Relaxed point defects in ErTiO3Cl (C2/m)

Each is one defect in a periodic cell, named by the atoms that it adds and removes. Nearby atoms may have rearranged, and its site needn't be the most stable one. Unless it was free, the lattice is the bulk crystal's, which may come from another functional.

Er in place of one O atom (Cl10Er11O29Ti10, charge +2, atomic moments summing to 1 μB), loosely relaxed in r2SCAN:
60
Lattice="2.8124 0 -9.2832 9.7645 0 0.0246 4.8823 -9.6493 0.0123" pbc="T T T"
Cl 11.209 -7.724 -8.377
Cl 6.327 -1.927 -8.391
Cl 11.258 0 -8.381
Cl 6.38 -5.834 -8.343
Cl 11.263 -3.814 -8.333
Er 4.491 -0.002 -7.515
Er 9.337 -5.742 -7.427
Er 4.452 -3.904 -7.437
Er 14.311 -7.789 -7.303
Er 9.426 -1.86 -7.319
O 8.539 -7.744 -6.971
O 13.423 -5.865 -6.98
O 8.543 -3.785 -6.993
O 3.651 -1.906 -6.981
O 8.467 0.001 -6.941
O 10.774 -5.79 -5.822
O 5.888 -3.855 -5.834
O 5.855 -0.005 -5.84
O 5.955 -8.053 -5.646
O 10.838 -1.594 -5.636
Ti 7.653 -3.817 -5.354
Ti 2.862 -2.14 -5.355
Ti 12.51 -9.645 -5.251
Ti 7.748 -7.507 -5.349
Ti 12.539 -5.831 -5.341
O 8.167 -5.682 -5.308
O 13.055 -3.966 -5.296
O 13.049 -7.734 -5.193
O 8.165 -1.915 -5.208
O 9.368 -7.698 -4.084
O 4.483 -1.951 -4.087
Ti 4.937 -0.001 -4.07
O 4.474 -5.75 -4.047
Ti 9.878 -5.815 -3.978
O 9.368 -3.904 -4.035
Ti 4.993 -3.835 -3.991
Er 6.637 -9.645 -3.921
Ti 14.589 -7.556 -3.865
Ti 9.698 -2.096 -3.888
O 9.341 -0.004 -3.853
O 11.584 -9.645 -3.469
O 11.629 -5.812 -3.476
O 6.747 -3.842 -3.49
O 6.72 -7.53 -3.375
O 11.597 -2.112 -3.366
O 8.574 -9.647 -2.592
O 9.047 -5.762 -2.292
O 4.161 -3.888 -2.305
O 13.818 -7.666 -2.206
O 8.93 -1.985 -2.226
Er 8.122 -0.001 -1.85
Er 8.22 -7.624 -1.788
Er 12.981 -5.745 -1.803
Er 8.1 -3.907 -1.817
Er 3.336 -2.024 -1.804
Cl 1.31 -0.002 -0.98
Cl 6.281 -5.766 -0.86
Cl 6.2 -1.87 -0.855
Cl 11.085 -7.778 -0.841
Cl 11.161 -3.882 -0.847

Er in place of one O atom (Cl10Er11O29Ti10, charge +4, atomic moments summing to 0.9 μB), loosely relaxed in r2SCAN:
60
Lattice="2.8124 0 -9.2832 9.7645 0 0.0246 4.8823 -9.6493 0.0123" pbc="T T T"
Cl 6.397 -1.786 -8.387
Cl 11.2 -0.029 -8.4
Cl 6.271 -5.746 -8.336
Cl 11.26 -3.8 -8.347
Cl 11.084 -7.951 -8.246
Er 8.842 -9.54 -7.815
Er 4.309 -3.958 -7.47
Er 9.32 -1.989 -7.468
Er 14.224 -7.655 -7.407
Er 9.349 -5.832 -7.361
O 13.449 -9.635 -6.993
O 8.387 -7.717 -6.97
O 13.255 -5.818 -6.988
O 8.506 -3.902 -6.96
O 3.94 -1.822 -6.831
O 5.868 -7.76 -5.762
O 5.876 -3.808 -5.824
O 10.777 -1.896 -5.846
Er 5.94 -1.702 -5.763
O 10.741 -5.837 -5.728
Ti 12.497 -5.775 -5.263
Ti 7.777 -4.006 -5.255
O 12.991 -3.859 -5.256
O 8.099 -1.964 -5.305
O 8.175 -9.62 -5.16
Ti 13.003 -9.518 -5.222
Ti 7.605 -7.701 -5.249
O 13.091 -7.642 -5.199
O 8.14 -5.841 -5.223
Ti 2.714 -1.991 -5.246
O 6.41 -0.011 -4.384
O 4.488 -5.765 -3.993
O 9.363 -3.906 -4.011
Ti 9.8 -1.976 -4.011
O 4.523 -1.936 -4.045
O 14.325 -9.619 -3.879
O 9.32 -7.678 -3.881
Ti 14.756 -7.613 -3.868
Ti 9.869 -5.783 -3.864
Ti 4.933 -3.945 -3.89
Ti 9.516 -9.512 -3.794
O 6.722 -3.852 -3.491
O 11.623 -1.989 -3.496
O 6.747 -7.621 -3.407
O 11.632 -5.767 -3.409
O 8.93 -1.936 -2.359
O 13.848 -7.698 -2.239
O 9.025 -5.746 -2.196
O 4.126 -3.869 -2.243
O 8.89 -9.642 -2.12
Er 13.013 -5.791 -1.761
Er 8.122 -3.841 -1.832
Er 3.232 -1.994 -1.845
Er 8.258 -0.004 -1.807
Er 8.134 -7.607 -1.726
Cl 1.247 -0.037 -1.102
Cl 6.267 -1.842 -0.961
Cl 11.119 -7.803 -0.893
Cl 11.129 -3.788 -0.859
Cl 6.254 -5.776 -0.802

Er in place of one Cl atom (Cl9Er11O30Ti10, charge +2), loosely relaxed in r2SCAN:
60
Lattice="2.8124 0 -9.2832 9.7645 0 0.0246 4.8823 -9.6493 0.0123" pbc="T T T"
Cl 11.039 -7.904 -8.433
Cl 6.349 -5.834 -8.413
Cl 11.231 -3.812 -8.403
Cl 6.147 -1.737 -8.45
Cl 11.384 -0.003 -8.38
Er 9.305 -5.789 -7.388
Er 4.427 -3.857 -7.402
Er 9.31 -1.962 -7.361
Er 14.194 -7.685 -7.343
Er 9.267 -9.648 -7.161
O 13.333 -5.76 -6.979
O 8.452 -3.884 -6.997
O 13.413 -9.647 -6.921
O 8.475 -7.695 -6.861
O 3.59 -1.956 -6.869
O 5.894 -7.637 -5.784
O 10.746 -5.71 -5.771
O 5.861 -3.933 -5.786
O 10.772 -2.006 -5.772
O 10.714 -9.644 -5.644
O 12.959 -7.662 -5.31
Ti 12.515 -5.762 -5.282
Ti 7.633 -3.879 -5.291
O 8.071 -1.982 -5.329
Ti 12.598 -9.647 -5.213
Ti 7.685 -7.646 -5.184
O 8.144 -5.777 -5.164
Ti 2.796 -1.992 -5.201
O 3.205 -0.002 -5.162
O 13.02 -3.87 -5.141
Ti 9.718 -1.958 -4.155
O 9.587 -0.001 -4.208
Ti 14.611 -7.697 -4.143
O 4.475 -5.822 -3.96
O 9.352 -3.832 -3.958
Ti 4.883 -0.009 -3.953
O 9.365 -7.679 -3.881
Ti 9.889 -5.747 -3.932
Ti 5.002 -3.915 -3.95
O 4.477 -1.968 -3.889
O 6.716 -7.748 -3.367
O 11.651 -5.858 -3.422
O 6.767 -3.799 -3.436
O 11.589 -1.9 -3.35
O 6.666 -0.005 -3.402
Er 6.059 -9.645 -2.527
O 8.418 -9.648 -2.24
O 13.993 -8.033 -2.189
O 9.126 -5.62 -2.228
O 4.24 -4.026 -2.237
O 9.098 -1.627 -2.213
Er 13.178 -5.948 -1.86
Er 8.286 -3.703 -1.876
Er 8.333 -7.489 -1.828
Er 3.435 -2.164 -1.843
Er 7.78 -0.001 -1.662
Cl 6.333 -5.822 -0.886
Cl 11.214 -3.84 -0.873
Cl 11.031 -7.653 -0.808
Cl 6.144 -1.999 -0.822

Er in place of one Cl atom (Cl9Er11O30Ti10, charge +4), relaxed in r2SCAN:
60
Lattice="2.8124 0 -9.2832 9.7645 0 0.0246 4.8823 -9.6493 0.0123" pbc="T T T"
Cl 6.306 -5.869 -8.379
Cl 11.19 -3.779 -8.368
Cl 6.251 -1.829 -8.363
Cl 11.134 -7.818 -8.35
Er 9.282 -5.811 -7.403
Er 4.401 -3.839 -7.418
Er 14.109 -7.619 -7.311
Er 9.229 -2.028 -7.324
Er 4.469 0 -7.194
O 13.274 -5.727 -6.935
O 8.393 -3.92 -6.948
O 3.587 -1.934 -6.861
O 8.539 0.001 -6.945
O 8.468 -7.717 -6.849
O 5.871 -7.674 -5.784
O 10.698 -5.727 -5.752
O 5.816 -3.924 -5.766
O 10.753 -1.973 -5.772
O 5.871 -0.002 -5.647
Ti 12.567 -9.646 -5.284
Ti 12.461 -5.7 -5.256
Ti 7.579 -3.941 -5.27
O 8.098 -1.949 -5.255
Ti 7.642 -7.683 -5.218
O 12.98 -7.698 -5.242
Ti 2.76 -1.96 -5.232
O 3.237 0 -5.154
O 8.074 -5.806 -5.117
O 12.959 -3.841 -5.103
O 14.343 -9.648 -4.114
Ti 14.603 -7.599 -4.091
Ti 9.721 -2.056 -4.103
O 4.46 -5.792 -4.01
O 9.343 -3.86 -4
O 9.329 -7.707 -3.852
Ti 9.859 -5.808 -3.925
Ti 4.976 -3.849 -3.938
O 4.446 -1.944 -3.864
Ti 4.825 -0.003 -3.897
O 11.623 -5.863 -3.418
O 6.741 -3.784 -3.431
O 6.587 0 -3.415
O 6.651 -7.808 -3.35
O 11.532 -1.84 -3.339
Er 1.177 -0.001 -2.439
O 13.91 -7.899 -2.309
O 9.028 -1.75 -2.324
O 9.118 -5.639 -2.218
O 4.237 -4.012 -2.23
O 3.53 0 -2.23
Er 8.325 -7.483 -1.755
Er 13.108 -5.906 -1.819
Er 8.226 -3.743 -1.832
Er 3.445 -2.167 -1.767
Er 7.828 0.001 -1.813
Cl 6.314 -5.838 -0.881
Cl 11.198 -3.812 -0.871
Cl 11.086 -7.759 -0.765
Cl 6.203 -1.891 -0.778
Cl 0.071 -0.004 -0.01

Er in place of one Cl atom (Cl9Er11O30Ti10, charge +3, atomic moments summing to 0.9 μB), loosely relaxed in r2SCAN:
60
Lattice="2.8124 0 -9.2832 9.7645 0 0.0246 4.8823 -9.6493 0.0123" pbc="T T T"
Cl 6.302 -5.877 -8.388
Cl 11.184 -3.77 -8.377
Cl 6.252 -1.825 -8.354
Cl 11.139 -7.818 -8.342
Er 9.276 -5.82 -7.387
Er 4.393 -3.828 -7.402
Er 14.099 -7.621 -7.31
Er 9.218 -2.026 -7.32
Er 9.343 -9.648 -7.16
O 13.268 -5.713 -6.954
O 8.387 -3.934 -6.967
O 3.577 -1.925 -6.858
O 8.596 0.001 -6.93
O 8.459 -7.722 -6.845
O 5.867 -7.668 -5.784
O 10.697 -5.73 -5.753
O 5.814 -3.916 -5.769
O 10.75 -1.98 -5.769
O 10.741 -9.646 -5.63
O 12.97 -7.66 -5.278
Ti 12.463 -5.717 -5.26
Ti 7.58 -3.925 -5.275
O 8.092 -1.986 -5.283
Ti 12.568 -9.644 -5.247
Ti 7.641 -7.679 -5.2
Ti 2.759 -1.962 -5.214
O 8.077 -5.804 -5.128
O 12.961 -3.842 -5.12
O 3.199 -0.001 -5.136
Ti 14.581 -7.615 -4.106
Ti 9.702 -2.045 -4.112
O 9.5 -0.002 -4.12
O 4.447 -5.786 -4.004
O 9.329 -3.865 -4
Ti 9.851 -5.807 -3.925
Ti 4.966 -3.855 -3.94
O 4.436 -1.966 -3.852
Ti 4.859 -0.005 -3.921
O 9.321 -7.685 -3.844
O 11.619 -5.849 -3.419
O 6.735 -3.802 -3.433
O 6.651 -0.002 -3.425
O 6.656 -7.775 -3.349
O 11.535 -1.872 -3.333
Er 6.102 -9.647 -2.456
O 13.897 -7.889 -2.312
O 9.013 -1.765 -2.326
O 9.123 -5.633 -2.203
O 4.239 -4.016 -2.214
O 3.487 0 -2.194
Er 8.33 -7.485 -1.764
Er 13.104 -5.901 -1.832
Er 8.216 -3.75 -1.846
Er 3.447 -2.166 -1.775
Er 7.851 0 -1.805
Cl 6.315 -5.843 -0.868
Cl 11.198 -3.811 -0.857
Cl 11.089 -7.77 -0.767
Cl 6.204 -1.88 -0.777
Cl 0.128 -0.003 -0.04

Er in place of one Cl atom (Cl9Er11O30Ti10, charge +5, atomic moments summing to 0.8 μB), loosely relaxed in r2SCAN:
60
Lattice="2.8124 0 -9.2832 9.7645 0 0.0246 4.8823 -9.6493 0.0123" pbc="T T T"
Cl 12.56 -0.002 -9.233
Cl 6.29 -5.863 -8.383
Cl 11.175 -3.786 -8.375
Cl 6.253 -1.826 -8.356
Cl 11.133 -7.825 -8.346
Er 9.292 -5.805 -7.407
Er 4.409 -3.847 -7.419
Er 14.093 -7.616 -7.312
Er 9.21 -2.035 -7.33
Er 4.443 0 -7.222
O 13.27 -5.726 -6.92
O 8.39 -3.927 -6.934
O 3.594 -1.941 -6.859
O 8.524 -0.001 -6.943
O 8.473 -7.709 -6.846
O 5.88 -7.714 -5.792
O 10.766 -1.948 -5.787
O 10.696 -5.721 -5.733
O 5.815 -3.929 -5.748
O 5.834 0 -5.658
Ti 12.495 -9.648 -5.312
Ti 7.575 -3.944 -5.26
Ti 7.673 -7.683 -5.212
O 12.992 -7.707 -5.228
Ti 12.456 -5.699 -5.247
Ti 2.793 -1.961 -5.226
O 8.112 -1.944 -5.246
O 8.074 -5.809 -5.09
O 12.963 -3.841 -5.079
O 3.253 -0.002 -5.146
O 9.567 -0.006 -4.247
Ti 14.652 -7.546 -4.124
Ti 9.776 -2.108 -4.147
O 4.486 -5.784 -3.988
O 9.367 -3.867 -3.977
Ti 9.872 -5.823 -3.905
Ti 4.992 -3.829 -3.92
O 4.456 -1.938 -3.854
Ti 4.818 -0.002 -3.88
O 9.335 -7.712 -3.842
O 11.638 -5.877 -3.399
O 6.757 -3.766 -3.413
O 6.615 0.001 -3.438
O 6.656 -7.822 -3.348
O 11.541 -1.83 -3.342
O 13.91 -8.042 -2.401
O 9.031 -1.594 -2.424
Er 1.161 -0.004 -2.398
O 9.101 -5.625 -2.212
O 4.221 -4.024 -2.227
O 3.531 -0.001 -2.213
Er 13.142 -5.931 -1.825
Er 8.261 -3.714 -1.839
Er 3.441 -2.175 -1.756
Er 12.598 -9.644 -1.709
Er 8.315 -7.473 -1.746
Cl 6.281 -5.871 -0.89
Cl 11.163 -3.768 -0.878
Cl 11.06 -7.683 -0.769
Cl 6.183 -1.963 -0.784

Ti in place of one O atom (Cl10Er10O29Ti11, charge +2), loosely relaxed in r2SCAN:
60
Lattice="2.8124 0 -9.2832 9.7645 0 0.0246 4.8823 -9.6493 0.0123" pbc="T T T"
Cl 16.136 -9.648 -8.385
Cl 11.184 -7.711 -8.393
Cl 6.303 -1.939 -8.406
Cl 6.381 -5.847 -8.33
Cl 11.26 -3.802 -8.316
Er 4.461 -0.001 -7.571
Er 9.327 -5.764 -7.4
Er 4.444 -3.883 -7.413
Er 14.314 -7.796 -7.281
Er 9.43 -1.854 -7.299
O 8.56 -3.79 -6.959
O 8.431 -0.001 -6.979
O 8.538 -7.771 -6.925
O 13.442 -5.86 -6.947
O 3.65 -1.88 -6.939
O 5.804 -0.002 -5.854
O 10.783 -5.799 -5.808
O 5.899 -3.846 -5.822
O 5.982 -8.19 -5.643
O 10.864 -1.453 -5.635
Ti 12.454 -9.645 -5.296
Ti 7.748 -7.569 -5.287
Ti 12.556 -5.83 -5.308
O 8.142 -5.704 -5.274
O 13.03 -3.944 -5.266
Ti 7.672 -3.817 -5.319
Ti 2.858 -2.079 -5.3
O 13.063 -7.764 -5.196
O 8.178 -1.886 -5.209
Ti 6.627 -9.646 -4.097
O 9.381 -7.701 -4.074
O 4.491 -1.949 -4.083
Ti 4.896 -0.001 -4.077
O 4.499 -5.791 -4.04
Ti 9.878 -5.767 -3.971
Ti 4.993 -3.885 -3.987
O 9.394 -3.863 -4.028
Ti 9.718 -1.982 -3.862
Ti 14.612 -7.671 -3.846
O 9.443 -0.003 -3.831
O 11.568 -9.648 -3.496
O 11.63 -5.807 -3.456
O 6.747 -3.846 -3.469
O 6.734 -7.655 -3.417
O 11.607 -1.991 -3.406
O 3.545 0.001 -2.724
O 9.018 -5.772 -2.303
O 4.133 -3.878 -2.319
O 13.822 -7.694 -2.186
O 8.93 -1.954 -2.203
Er 12.968 -9.646 -1.821
Er 8.197 -7.652 -1.823
Er 13.005 -5.755 -1.806
Er 8.125 -3.896 -1.816
Er 3.308 -1.998 -1.839
Cl 1.315 -0.001 -0.973
Cl 6.278 -5.766 -0.866
Cl 11.159 -3.882 -0.854
Cl 11.064 -7.79 -0.836
Cl 6.18 -1.859 -0.85

Ti in place of one O atom (Cl10Er10O29Ti11, charge +4), loosely relaxed in r2SCAN:
60
Lattice="2.8124 0 -9.2832 9.7645 0 0.0246 4.8823 -9.6493 0.0123" pbc="T T T"
Cl 6.35 -5.811 -8.396
Cl 11.232 -3.84 -8.382
Cl 11.221 0 -8.353
Cl 11.22 -7.722 -8.328
Cl 6.338 -1.929 -8.339
Er 4.5 -0.001 -7.556
Er 14.246 -7.736 -7.391
Er 9.272 -5.793 -7.428
Er 4.39 -3.858 -7.439
Er 9.364 -1.914 -7.403
O 13.374 -5.818 -6.971
O 8.493 -3.832 -6.982
O 8.443 0 -6.977
O 8.515 -7.83 -6.875
O 3.631 -1.821 -6.889
O 5.891 -7.672 -5.768
O 10.739 -5.809 -5.829
O 5.856 -3.842 -5.84
O 10.773 -1.974 -5.754
O 5.759 -0.002 -5.789
Ti 7.616 -3.852 -5.354
Ti 7.546 0 -5.37
Ti 7.663 -7.565 -5.296
Ti 12.497 -5.8 -5.342
O 8.113 -5.747 -5.263
O 13.001 -3.903 -5.254
Ti 2.78 -2.087 -5.309
O 13.027 -7.767 -5.19
O 8.145 -1.88 -5.202
O 4.5 -5.753 -4.077
O 9.389 -3.896 -4.07
O 9.365 -7.735 -4.016
Ti 14.594 -7.546 -4.018
Ti 9.875 -5.835 -3.987
Ti 4.993 -3.813 -4.002
Ti 9.71 -2.104 -4.029
O 4.481 -1.914 -4.025
Ti 4.985 0 -3.949
O 9.785 0.001 -3.935
O 11.628 -5.814 -3.492
O 6.747 -3.834 -3.504
O 6.766 0.001 -3.491
O 6.753 -7.755 -3.395
O 11.636 -1.892 -3.385
Ti 1.805 0 -3.34
O 8.571 -9.648 -2.461
O 8.935 -1.922 -2.354
O 13.818 -7.727 -2.341
O 9.06 -5.718 -2.304
O 4.178 -3.928 -2.317
Er 13.028 -9.648 -1.785
Er 13.016 -5.802 -1.828
Er 8.132 -3.845 -1.837
Er 8.319 -7.553 -1.707
Er 3.438 -2.095 -1.719
Cl 11.071 -7.777 -0.894
Cl 6.302 -5.833 -0.902
Cl 11.184 -3.815 -0.89
Cl 6.188 -1.872 -0.904
Cl 1.263 0.001 -0.932

Ti in place of one O atom (Cl10Er10O29Ti11, charge +6), loosely relaxed in r2SCAN:
60
Lattice="2.8124 0 -9.2832 9.7645 0 0.0246 4.8823 -9.6493 0.0123" pbc="T T T"
Cl 11.213 -0.061 -8.475
Cl 11.254 -3.793 -8.357
Cl 6.256 -5.692 -8.346
Cl 11.085 -7.879 -8.237
Cl 6.426 -1.609 -8.217
Er 8.882 -9.512 -7.781
Er 13.934 -4.036 -7.598
Er 9.348 -1.941 -7.451
Er 14.259 -7.691 -7.405
Er 9.338 -5.805 -7.399
O 8.358 -7.676 -6.986
O 13.248 -5.862 -6.959
O 13.496 -9.638 -6.909
O 8.544 -3.849 -6.903
O 4.021 -1.891 -6.839
O 5.832 -3.826 -5.959
Ti 5.794 -2.065 -5.89
O 5.872 -7.781 -5.739
O 10.726 -5.794 -5.731
O 10.768 -1.907 -5.715
O 7.597 -1.865 -5.449
Ti 7.627 -7.742 -5.268
Ti 12.475 -5.788 -5.257
Ti 2.757 -1.98 -5.269
O 8.257 -9.638 -5.223
Ti 12.895 -9.515 -5.188
O 13.035 -7.686 -5.18
O 8.115 -5.824 -5.207
Ti 7.815 -4.031 -5.227
O 12.989 -3.851 -5.221
O 4.768 -1.919 -4.306
O 9.352 -3.778 -4.077
O 4.501 -5.804 -3.988
O 9.41 -0.079 -4.028
O 9.361 -7.678 -3.935
Ti 14.792 -7.648 -3.867
Ti 9.878 -5.797 -3.874
Ti 4.891 -3.986 -3.878
O 11.496 -9.58 -3.832
Ti 9.647 -9.512 -3.815
Ti 10.014 -1.973 -3.794
O 6.693 -3.911 -3.548
O 6.769 -7.68 -3.407
O 11.628 -5.774 -3.403
O 2.042 -1.946 -3.445
O 13.822 -7.78 -2.29
O 8.979 -5.705 -2.262
O 4.082 -3.816 -2.292
O 8.969 -1.909 -2.289
O 4.074 -0.032 -2.212
Er 7.975 -0.005 -1.966
Er 13.045 -5.838 -1.766
Er 8.051 -3.828 -1.842
Er 8.168 -7.624 -1.732
Er 3.287 -1.952 -1.616
Cl 1.328 -0.017 -1.083
Cl 11.074 -7.726 -0.865
Cl 11.133 -3.787 -0.932
Cl 6.168 -1.939 -0.91
Cl 6.226 -5.785 -0.845

Ti in place of one O atom (Cl10Er10O29Ti11, charge -2), loosely relaxed in r2SCAN:
60
Lattice="2.8124 0 -9.2832 9.7645 0 0.0246 4.8823 -9.6493 0.0123" pbc="T T T"
Cl 11.193 -7.74 -8.386
Cl 6.353 -5.824 -8.421
Cl 11.232 -3.822 -8.411
Cl 6.311 -1.905 -8.404
Cl 11.194 -0.005 -8.407
Er 9.259 -9.646 -7.433
Er 9.302 -5.779 -7.371
Er 4.429 -3.874 -7.386
Er 14.243 -7.772 -7.275
Er 9.343 -1.872 -7.303
O 13.349 -9.646 -6.952
O 8.485 -7.718 -7.018
O 13.408 -5.828 -6.987
O 8.508 -3.82 -7.004
O 3.604 -1.927 -7.026
O 5.803 -0.01 -5.914
O 10.788 -5.787 -5.833
O 5.909 -3.861 -5.846
O 5.92 -7.869 -5.726
O 10.794 -1.81 -5.733
Ti 7.755 -7.71 -5.264
Ti 12.573 -5.804 -5.272
O 8.173 -5.74 -5.295
O 13.067 -3.904 -5.292
Ti 7.7 -3.849 -5.294
Ti 2.851 -1.968 -5.293
Ti 12.366 -9.646 -5.235
O 13.002 -7.741 -5.237
O 8.119 -1.906 -5.246
Ti 4.608 -0.002 -4.225
O 9.42 -7.667 -3.97
Ti 14.677 -7.711 -3.956
O 4.468 -5.784 -4.022
Ti 9.836 -5.789 -4.036
Ti 4.955 -3.859 -4.047
O 9.337 -3.861 -4.02
O 4.532 -1.986 -3.981
Ti 9.793 -1.932 -3.977
O 9.562 0.001 -3.903
O 11.584 -9.648 -3.517
O 11.631 -5.751 -3.49
O 6.742 -3.89 -3.503
Ti 6.664 -9.64 -3.383
O 6.777 -7.606 -3.322
O 11.662 -2.029 -3.324
O 8.604 -9.647 -2.396
O 9.095 -5.709 -2.265
O 4.216 -3.938 -2.283
O 8.936 -1.914 -2.258
O 13.819 -7.735 -2.246
Er 13.046 -5.802 -1.907
Er 8.158 -3.845 -1.923
Er 8.052 -0.001 -1.918
Er 8.32 -7.594 -1.817
Er 3.439 -2.054 -1.835
Cl 6.326 -5.782 -0.854
Cl 6.199 -1.889 -0.86
Cl 1.258 -0.002 -0.915
Cl 11.084 -7.757 -0.84
Cl 11.207 -3.865 -0.847

Ti in place of one O atom (Cl10Er10O29Ti11, charge +3, atomic moments summing to 0.9 μB), loosely relaxed in r2SCAN:
60
Lattice="2.8124 0 -9.2832 9.7645 0 0.0246 4.8823 -9.6493 0.0123" pbc="T T T"
Cl 6.356 -5.822 -8.395
Cl 11.24 -3.827 -8.382
Cl 6.332 -1.922 -8.362
Cl 11.221 0.001 -8.361
Cl 11.214 -7.728 -8.35
Er 4.497 0 -7.546
Er 14.242 -7.735 -7.372
Er 9.283 -5.799 -7.414
Er 4.4 -3.851 -7.426
Er 9.362 -1.914 -7.382
O 13.384 -5.812 -6.975
O 8.503 -3.839 -6.988
O 8.442 -0.001 -6.984
O 8.519 -7.829 -6.871
O 3.635 -1.821 -6.885
O 5.897 -7.725 -5.763
O 10.751 -5.806 -5.828
O 5.867 -3.843 -5.84
O 5.765 -0.002 -5.798
O 10.781 -1.921 -5.747
Ti 7.55 -0.001 -5.365
Ti 7.668 -7.56 -5.281
Ti 12.52 -5.823 -5.33
O 8.119 -5.744 -5.275
O 13.005 -3.905 -5.264
Ti 7.637 -3.829 -5.343
Ti 2.789 -2.09 -5.29
O 13.007 -7.762 -5.216
O 8.126 -1.887 -5.229
O 4.469 -5.768 -4.075
O 9.357 -3.882 -4.068
O 9.37 -7.723 -4.018
Ti 14.615 -7.622 -3.992
Ti 9.872 -5.793 -3.996
Ti 4.989 -3.858 -4.011
Ti 9.735 -2.033 -4.005
O 4.487 -1.926 -4.028
Ti 4.961 0.001 -3.959
O 9.649 -0.001 -3.95
O 11.622 -5.791 -3.487
O 6.741 -3.857 -3.501
O 6.748 0 -3.496
O 6.77 -7.706 -3.391
O 11.653 -1.941 -3.377
Ti 1.759 0.001 -3.344
O 8.588 -9.648 -2.467
O 13.83 -7.727 -2.301
O 9.075 -5.717 -2.298
O 4.195 -3.93 -2.309
O 8.947 -1.922 -2.316
Er 8.143 -3.847 -1.858
Er 13.028 -5.8 -1.846
Er 3.434 -2.088 -1.759
Er 8.129 0.001 -1.819
Er 8.314 -7.561 -1.747
Cl 6.145 -9.647 -0.926
Cl 11.074 -7.772 -0.886
Cl 6.313 -5.82 -0.888
Cl 11.195 -3.828 -0.877
Cl 6.192 -1.875 -0.897

Ti in place of one O atom (Cl10Er10O29Ti11, charge +5, atomic moments summing to 0.7 μB), loosely relaxed in r2SCAN:
60
Lattice="2.8124 0 -9.2832 9.7645 0 0.0246 4.8823 -9.6493 0.0123" pbc="T T T"
Cl 6.285 -5.739 -8.361
Cl 11.274 -3.792 -8.363
Cl 11.253 -0.06 -8.433
Cl 11.127 -7.853 -8.271
Cl 6.42 -1.778 -8.254
Er 9.001 -9.53 -7.71
Er 14.03 -4 -7.553
Er 9.345 -1.931 -7.469
Er 14.236 -7.704 -7.406
Er 9.341 -5.798 -7.407
O 8.404 -7.688 -6.973
O 13.283 -5.836 -6.959
O 13.45 -9.647 -6.929
O 8.55 -3.848 -6.923
O 4.019 -1.89 -6.794
O 5.854 -3.816 -5.945
O 5.863 -7.768 -5.761
O 10.729 -5.775 -5.75
Ti 5.808 -1.965 -5.784
O 10.763 -1.911 -5.748
O 7.651 -1.9 -5.369
Ti 7.618 -7.742 -5.278
Ti 12.479 -5.766 -5.272
Ti 7.762 -4.023 -5.27
Ti 2.738 -1.956 -5.269
O 8.198 -9.639 -5.196
Ti 12.779 -9.505 -5.221
O 12.999 -7.677 -5.204
O 8.106 -5.824 -5.225
O 12.994 -3.847 -5.203
O 4.744 -1.903 -4.238
O 9.326 -3.788 -4.081
O 9.359 -0.071 -4.054
O 9.356 -7.665 -3.958
O 4.491 -5.82 -4.001
Ti 14.767 -7.685 -3.889
Ti 9.863 -5.77 -3.897
Ti 4.898 -4.006 -3.902
Ti 9.672 -9.49 -3.823
Ti 9.956 -1.959 -3.843
O 11.514 -9.569 -3.699
O 6.691 -3.934 -3.533
O 6.745 -7.694 -3.42
O 11.614 -5.767 -3.417
O 11.745 -1.943 -3.429
O 13.835 -7.772 -2.288
O 8.981 -5.717 -2.269
O 4.079 -3.827 -2.31
O 8.988 -1.915 -2.287
O 4.059 -0.018 -2.229
Er 8.069 -3.829 -1.854
Er 8.016 -0.008 -1.939
Er 8.154 -7.632 -1.758
Er 13.037 -5.833 -1.787
Er 3.279 -1.951 -1.665
Cl 1.343 -0.019 -1.032
Cl 11.089 -7.727 -0.867
Cl 6.237 -5.783 -0.853
Cl 11.144 -3.807 -0.917
Cl 6.19 -1.929 -0.924

Ti in place of one Cl atom (Cl9Er10O30Ti11, charge +1), loosely relaxed in r2SCAN:
60
Lattice="2.8124 0 -9.2832 9.7645 0 0.0246 4.8823 -9.6493 0.0123" pbc="T T T"
Cl 11.026 -7.887 -8.459
Cl 6.138 -1.742 -8.476
Cl 6.344 -5.776 -8.399
Cl 11.228 -3.875 -8.385
Cl 11.336 -0.002 -8.356
Er 9.303 -5.788 -7.374
Er 4.428 -3.861 -7.396
Er 14.226 -7.672 -7.296
Er 9.349 -1.98 -7.302
Er 9.23 -9.644 -7.233
O 8.466 -3.884 -6.955
O 8.504 -0.002 -7.03
O 8.464 -7.685 -6.878
O 13.359 -5.762 -6.941
O 3.594 -1.962 -6.889
O 10.746 -9.644 -5.787
O 5.931 -7.607 -5.776
O 10.755 -5.745 -5.765
O 5.872 -3.892 -5.78
O 10.823 -2.04 -5.758
Ti 12.524 -9.648 -5.35
O 12.972 -7.707 -5.289
Ti 7.626 -3.858 -5.259
O 8.098 -1.947 -5.296
O 8.172 -9.643 -5.199
Ti 7.701 -7.674 -5.183
Ti 12.512 -5.788 -5.245
Ti 2.829 -1.975 -5.206
O 8.13 -5.771 -5.133
O 13.01 -3.874 -5.118
O 9.49 -0.007 -4.372
Ti 14.683 -7.727 -4.077
Ti 9.813 -1.926 -4.077
O 9.38 -7.695 -3.93
O 4.512 -5.822 -3.901
Ti 9.864 -5.72 -3.912
Ti 4.975 -3.933 -3.922
O 9.389 -3.83 -3.888
O 4.5 -1.949 -3.941
Ti 4.927 -0.005 -3.947
O 6.735 -0.008 -3.511
O 11.653 -5.842 -3.408
O 6.764 -3.811 -3.421
O 6.741 -8.038 -3.327
O 1.857 -1.628 -3.332
Ti 15.309 -9.635 -2.683
O 9.036 -9.645 -2.201
O 13.9 -8.094 -2.176
O 9.034 -5.703 -2.219
O 4.143 -3.945 -2.236
O 9.02 -1.56 -2.194
Er 8.299 -7.625 -1.871
Er 13.194 -5.932 -1.865
Er 8.308 -3.717 -1.878
Er 3.41 -2.019 -1.882
Er 7.625 -0.01 -1.628
Cl 6.272 -5.864 -0.896
Cl 11.16 -3.8 -0.884
Cl 11.059 -7.545 -0.753
Cl 6.175 -2.104 -0.759
